Relaxed structures: Fm-3m Al(110) on Ia-3 In2O3(110)

6 cells of Al(110) on 1 of In2O3(110), with [1-14] along [1-1-1]; the film is strained by +4.2% and +4.2% in the plane and −2.6% along its normal. The learned potential PET-MAD placed the film on the substrate, for up to three pairs of terminations. DFT then relaxed up to 6 Å on each side of the interface, with the rest of the substrate held and the rest of the film rigid, and the same atoms of each slab alone.

The interface (Al54In48O72), relaxed in r2SCAN+rVV10:
174
Lattice="8.7904 0 0 -2.9301 8.2877 0 0 0 46.08" pbc="T T F"
O 7.971 2.082 6.618
O 5.238 4.043 6.559
O 3.271 1.745 6.789
O 2.665 6.654 6.788
In 1.256 2.319 6.857
In -1.455 4.167 6.979
In 1.458 8.286 6.972
O 0.714 4.318 7.071
In 4.649 6.015 7.148
O -2.014 6.248 7.092
In 4.574 2.972 8.3
O 5.415 0.959 8.544
O 0.418 7.234 8.486
O 0.979 1.196 8.581
In 7.533 1.316 8.635
In 1.666 5.467 8.561
O 3.728 4.884 8.79
O 4.901 7.501 8.784
O 6.699 3.355 8.866
In -1.678 7.342 8.881
O 3.621 2.295 10.141
O 0.862 4.142 10.081
In 4.191 0.141 10.218
O 6.532 5.861 10.384
In 4.378 6.213 10.444
In 1.471 2.06 10.478
O 2.234 6.554 10.48
O 8.112 1.843 10.712
In -1.255 3.996 10.694
O -0.832 8.263 10.765
In 1.661 5.041 11.986
O 5.007 0.755 12.066
O 3.887 4.938 12.126
O 5.007 7.531 12.063
In 4.199 2.83 12.226
In -1.662 6.974 12.226
O 6.29 3.239 12.326
O 1.973 2.9 12.386
O -0.429 5.159 12.39
In 7.129 1.175 12.467
O -0.69 8.175 13.697
O 1.973 6.181 13.761
In 4.199 6.355 13.78
In 4.395 0 14.021
O -0.429 2.224 13.957
In -1.465 4.144 14.021
O 6.29 6.064 14.084
O 6.55 0.113 14.344
In 1.661 1.933 14.261
O 3.887 2.107 14.28
In -1.269 7.113 15.574
O 6.29 3.129 15.651
O -0.429 5.049 15.715
O 3.887 5.387 15.655
In 7.522 1.314 15.815
In 1.661 5.458 15.815
O 1.973 3.35 15.915
O 0.853 0.757 15.979
O 0.853 7.533 15.975
In 4.199 3.247 16.056
O -2.24 6.439 17.35
O 3.783 8.286 17.286
In 7.129 4.283 17.369
O 3.62 1.735 17.545
In 1.465 2.072 17.609
In 4.395 6.216 17.609
O -0.69 2.408 17.673
In 1.661 8.149 17.85
O 5.007 4.146 17.933
O 2.24 5.992 17.869
In 7.522 0.897 19.163
O 2.077 3.387 19.24
O -0.853 4.899 19.244
O 0.957 0.794 19.304
In 4.199 2.83 19.404
In -1.662 6.974 19.404
O 0.429 7.383 19.503
O 5.431 1.015 19.567
In 1.269 5.319 19.644
O 4.903 7.044 19.563
O 7.833 2.037 20.938
O 5.17 4.031 20.875
In 1.269 2.211 20.957
O 2.501 6.368 21.134
In 4.395 0 21.198
In -1.465 4.144 21.198
O 3.36 1.92 21.262
In 4.592 6.077 21.439
O 0.69 4.257 21.521
O -1.973 6.25 21.457
O 0.967 1.274 22.849
In 4.581 2.949 22.758
O 0.426 7.307 22.826
O 5.423 0.919 22.909
In 7.517 1.315 22.982
In 1.629 5.475 22.982
O 6.703 3.391 23.142
O 3.751 4.857 23.114
O 4.924 7.5 23.061
In -1.642 7.414 23.212
O 0.824 4.22 24.537
In 4.227 0.147 24.579
O 3.677 2.27 24.656
O 6.59 5.921 24.731
In 4.399 6.178 24.662
In 1.461 2.109 24.776
O 2.262 6.59 24.762
O 8.081 1.793 25.039
In -1.285 3.993 24.981
O 2.108 0.033 25.118
O 3.886 4.878 26.302
In 1.591 5.185 26.433
O 4.803 7.318 26.457
O 6.311 3.229 26.64
In -1.645 7.026 26.573
O 5.041 0.61 26.676
In 4.181 2.73 26.72
O 1.712 2.909 26.748
O -0.627 5.064 26.895
In 7.316 1.134 26.959
Al 4.153 6.091 27.624
Al 7.221 4.009 28.001
Al 1.946 7.696 28.026
Al 0.849 2.435 28.219
Al -2.16 8.09 28.939
Al 3.608 3.665 29.129
Al 4.038 8.238 29.906
Al 5.376 5.565 29.98
Al 1.177 4.322 30.113
Al 0.335 7.047 30.093
Al 6.208 2.75 30.19
Al 2.383 1.473 30.25
Al -0.136 2.069 31.406
Al -1.158 4.902 31.436
Al 2.836 6.207 31.398
Al 4.741 0.697 31.473
Al -2.075 7.621 31.523
Al 3.824 3.464 31.622
Al 7.177 0.023 32.791
Al 1.309 4.156 32.831
Al 5.228 5.582 32.817
Al 0.376 6.943 32.841
Al 2.289 1.407 32.9
Al 6.251 2.81 32.871
Al 4.738 0.734 34.2
Al -0.146 2.115 34.2
Al 3.761 3.497 34.2
Al -1.123 4.878 34.2
Al 2.784 6.259 34.2
Al -2.099 7.64 34.2
Al 7.178 0.041 35.597
Al 2.295 1.422 35.597
Al 6.202 2.804 35.597
Al 1.318 4.185 35.597
Al 5.225 5.566 35.597
Al 0.342 6.948 35.597
Al 4.738 0.731 36.911
Al -0.146 2.112 36.911
Al 3.761 3.493 36.911
Al -1.122 4.874 36.911
Al 2.785 6.256 36.911
Al -2.099 7.637 36.911
Al 7.182 0.038 38.389
Al 2.299 1.419 38.389
Al 6.205 2.8 38.389
Al 1.322 4.182 38.389
Al 5.229 5.563 38.389
Al 0.345 6.944 38.389
Al 4.739 0.73 39.605
Al -0.145 2.111 39.605
Al 3.762 3.492 39.605
Al -1.122 4.873 39.605
Al 2.785 6.255 39.605
Al -2.098 7.636 39.605

The strained slab of Fm-3m Al(110) alone (Al54), relaxed in r2SCAN+rVV10:
54
Lattice="8.7904 0 0 -2.9301 8.2877 0 0 0 24" pbc="T T F"
Al 4.73 0.695 6.617
Al -0.153 2.076 6.617
Al 3.754 3.458 6.617
Al -1.13 4.839 6.617
Al 2.777 6.22 6.617
Al -2.106 7.601 6.617
Al 7.173 0.004 7.868
Al 2.289 1.386 7.868
Al 6.196 2.767 7.868
Al 1.312 4.148 7.868
Al 5.219 5.53 7.868
Al 0.335 6.911 7.868
Al 4.731 0.695 9.298
Al -0.152 2.077 9.298
Al 3.754 3.458 9.298
Al -1.129 4.839 9.298
Al 2.778 6.22 9.298
Al -2.106 7.602 9.298
Al 7.173 0.005 10.597
Al 2.29 1.386 10.597
Al 6.197 2.768 10.597
Al 1.313 4.149 10.597
Al 5.22 5.53 10.597
Al 0.336 6.911 10.597
Al 4.732 0.696 11.994
Al -0.152 2.078 11.994
Al 3.755 3.459 11.994
Al -1.128 4.84 11.994
Al 2.779 6.221 11.994
Al -2.105 7.603 11.994
Al 7.173 0.004 13.391
Al 2.289 1.385 13.391
Al 6.196 2.766 13.391
Al 1.312 4.147 13.391
Al 5.219 5.529 13.391
Al 0.336 6.91 13.391
Al 4.732 0.693 14.705
Al -0.151 2.074 14.705
Al 3.756 3.455 14.705
Al -1.128 4.837 14.705
Al 2.779 6.218 14.705
Al -2.105 7.599 14.705
Al 7.176 0 16.182
Al 2.293 1.381 16.182
Al 6.2 2.763 16.182
Al 1.316 4.144 16.182
Al 5.223 5.525 16.182
Al 0.339 6.907 16.182
Al 4.733 0.692 17.398
Al -0.151 2.073 17.398
Al 3.756 3.454 17.398
Al -1.127 4.836 17.398
Al 2.779 6.217 17.398
Al -2.104 7.598 17.398

The interface (Al54In48O72), relaxed in r2SCAN+rVV10:
174
Lattice="8.7904 0 0 -2.9301 8.2877 0 0 0 46.08" pbc="T T F"
O 0.902 1.306 6.637
O 0.32 7.02 6.629
O 5.418 1.057 6.737
O 3.664 4.838 6.807
In 7.545 1.299 6.937
In 4.798 3.086 6.853
O 6.845 3.385 6.883
In 1.691 5.518 6.903
O 5 7.516 6.927
In -1.684 7.495 7.075
O 0.865 4.147 8.218
In 4.213 0.156 8.254
O 3.604 2.319 8.374
O 6.551 5.867 8.506
In 4.423 6.233 8.494
In 1.469 2.082 8.552
O 2.29 6.598 8.649
In -1.246 4.022 8.801
O 2.134 0.012 8.904
O -0.659 1.901 8.935
In 1.678 5.042 10.138
O 5.002 0.757 10.194
O 3.889 4.952 10.213
O 5.015 7.529 10.198
In 4.196 2.835 10.401
In -1.663 6.976 10.364
O 1.969 2.919 10.528
O 6.278 3.258 10.466
O -0.416 5.165 10.515
In 7.112 1.171 10.625
O -0.69 8.175 11.828
O 1.973 6.181 11.892
In 4.199 6.355 11.911
O -0.429 2.224 12.087
In 4.395 0 12.151
In -1.465 4.144 12.151
O 6.29 6.064 12.215
In 1.661 1.933 12.392
O 3.887 2.107 12.411
O 6.55 0.113 12.474
In -1.269 7.113 13.705
O 6.29 3.129 13.782
O -0.429 5.049 13.846
O 3.887 5.387 13.786
In 7.522 1.314 13.945
In 1.661 5.458 13.945
O 1.973 3.35 14.045
O 0.853 0.757 14.109
O 0.853 7.533 14.105
In 4.199 3.247 14.186
O 3.783 8.286 15.416
In 7.129 4.283 15.499
O -2.24 6.439 15.48
O 3.62 1.735 15.676
In 1.465 2.072 15.74
In 4.395 6.216 15.74
O -0.69 2.408 15.804
O 2.24 5.992 15.999
In 1.661 8.149 15.98
O 5.007 4.146 16.063
In 7.522 0.897 17.293
O 0.957 0.794 17.434
O 2.077 3.387 17.371
O -0.853 4.899 17.374
In 4.199 2.83 17.534
In -1.662 6.974 17.534
O 0.429 7.383 17.634
O 5.431 1.015 17.698
O 4.903 7.044 17.694
In 1.269 5.319 17.775
O 5.17 4.031 19.005
O 7.833 2.037 19.069
In 1.269 2.211 19.088
In 4.395 0 19.328
In -1.465 4.144 19.328
O 2.501 6.368 19.265
O 3.36 1.92 19.392
In 4.592 6.077 19.569
O -1.973 6.25 19.588
O 0.69 4.257 19.652
In 4.592 2.969 20.882
O 5.431 0.905 21.023
O 0.957 1.243 20.963
O 0.429 7.272 20.959
In 7.522 1.314 21.123
In 1.661 5.458 21.123
O 4.903 7.494 21.223
O 6.713 3.389 21.283
O 3.783 4.901 21.286
In -1.661 7.391 21.363
In 4.196 0.131 22.647
O 0.858 4.127 22.613
O 3.632 2.276 22.675
In 1.484 2.072 22.928
O 6.533 5.912 22.871
In 4.381 6.209 22.898
O 2.241 6.562 22.942
O 8.115 1.845 23.147
In -1.276 4.029 23.143
O 2.082 0.012 23.311
In 1.644 5.045 24.44
O 3.892 4.878 24.527
O 5.009 0.763 24.558
In 4.237 2.833 24.718
In -1.723 7.018 24.731
O 4.903 7.415 24.666
In 7.106 1.107 24.806
O -0.471 5.208 24.835
O 2.006 2.886 24.936
O 6.37 3.211 24.88
O 1.949 6.311 26.042
In 4.108 6.106 26.316
O -0.358 1.503 26.359
In 1.306 8.224 26.384
O -0.833 8.261 26.425
In -1.386 4.21 26.512
O 6.429 6.161 26.687
O 4.119 2.096 26.829
In 1.695 2.209 26.921
O 3.462 8.22 27.234
Al -1.643 7.373 27.817
Al 7.839 0.832 27.861
Al 4.615 2.419 28.525
Al -0.18 3.552 28.77
Al 3.68 5.02 28.767
Al 2.741 7.705 28.838
Al 3.209 0.149 29.812
Al 2.26 2.921 29.925
Al 1.228 5.698 29.911
Al 6.027 4.401 30.02
Al 5.207 7.212 29.959
Al 6.944 1.77 30.08
Al -1.199 6.45 31.199
Al 0.744 0.961 31.287
Al 4.608 2.313 31.373
Al -0.254 3.716 31.385
Al 3.643 5.098 31.414
Al 2.666 7.873 31.429
Al 3.148 0.215 32.652
Al 7.089 1.633 32.735
Al 2.199 3.022 32.692
Al 6.099 4.383 32.72
Al 1.207 5.768 32.678
Al 5.152 7.155 32.699
Al 0.736 0.925 34.07
Al 4.643 2.306 34.07
Al -0.241 3.687 34.07
Al 3.666 5.069 34.07
Al -1.217 6.45 34.07
Al 2.689 7.831 34.07
Al 3.177 0.232 35.467
Al 7.084 1.613 35.467
Al 2.2 2.994 35.467
Al 6.107 4.376 35.467
Al 1.223 5.757 35.467
Al 5.13 7.138 35.467
Al 0.736 0.921 36.781
Al 4.643 2.303 36.781
Al -0.24 3.684 36.781
Al 3.666 5.065 36.781
Al -1.217 6.446 36.781
Al 2.69 7.828 36.781
Al 3.18 0.229 38.258
Al 7.087 1.61 38.258
Al 2.204 2.991 38.258
Al 6.111 4.372 38.258
Al 1.227 5.754 38.258
Al 5.134 7.135 38.258
Al 0.737 0.92 39.474
Al 4.644 2.301 39.474
Al -0.24 3.683 39.474
Al 3.667 5.064 39.474
Al -1.216 6.445 39.474
Al 2.69 7.827 39.474
